Relaxed crystal structures

In3GaN4 (P-43m), relaxed in r2SCAN:
{"group": "P-43m", "cell": {"a": 4.871}, "sites": [["Ga", "1a", 0, 0, 0], ["In", "3c", 0, 0.5, 0.5], ["N", "4e", 0.2343, 0.2343, 0.2343]]}

Zn2GaTaN4 (I-4), relaxed in r2SCAN:
{"group": "I-4", "cell": {"a": 4.621, "c": 9.159}, "sites": [["Zn", "2a", 0, 0, 0], ["Ta", "2b", 0, 0, 0.5], ["Zn", "2c", 0, 0.5, 0.25], ["Ga", "2d", 0, 0.5, 0.75], ["N", "8g", 0.2689, 0.2494, 0.1249]]}

ZnIn2SnN4 (I-4), relaxed in r2SCAN:
{"group": "I-4", "cell": {"a": 4.886, "c": 9.73}, "sites": [["In", "2a", 0, 0, 0], ["Sn", "2b", 0, 0, 0.5], ["In", "2c", 0, 0.5, 0.25], ["Zn", "2d", 0, 0.5, 0.75], ["N", "8g", 0.2668, 0.249, 0.1259]]}

ZnIn2SnN4 (Pc), relaxed in r2SCAN:
{"group": "Pn", "cell": {"a": 6.919, "b": 5.99, "c": 5.597, "beta": 89.97}, "sites": [["In", "2a", 0, 0.8339, 0], ["Sn", "2a", 0.5009, 0.8307, 0.0015], ["In", "2a", 0.251, 0.3383, -0.0004], ["Zn", "2a", 0.7501, 0.3298, 0.0004], ["N", "2a", 0.0079, 0.8399, 0.3877], ["N", "2a", 0.4929, 0.825, 0.3719], ["N", "2a", 0.2432, 0.3424, 0.3875], ["N", "2a", 0.7578, 0.3258, 0.3674]]}
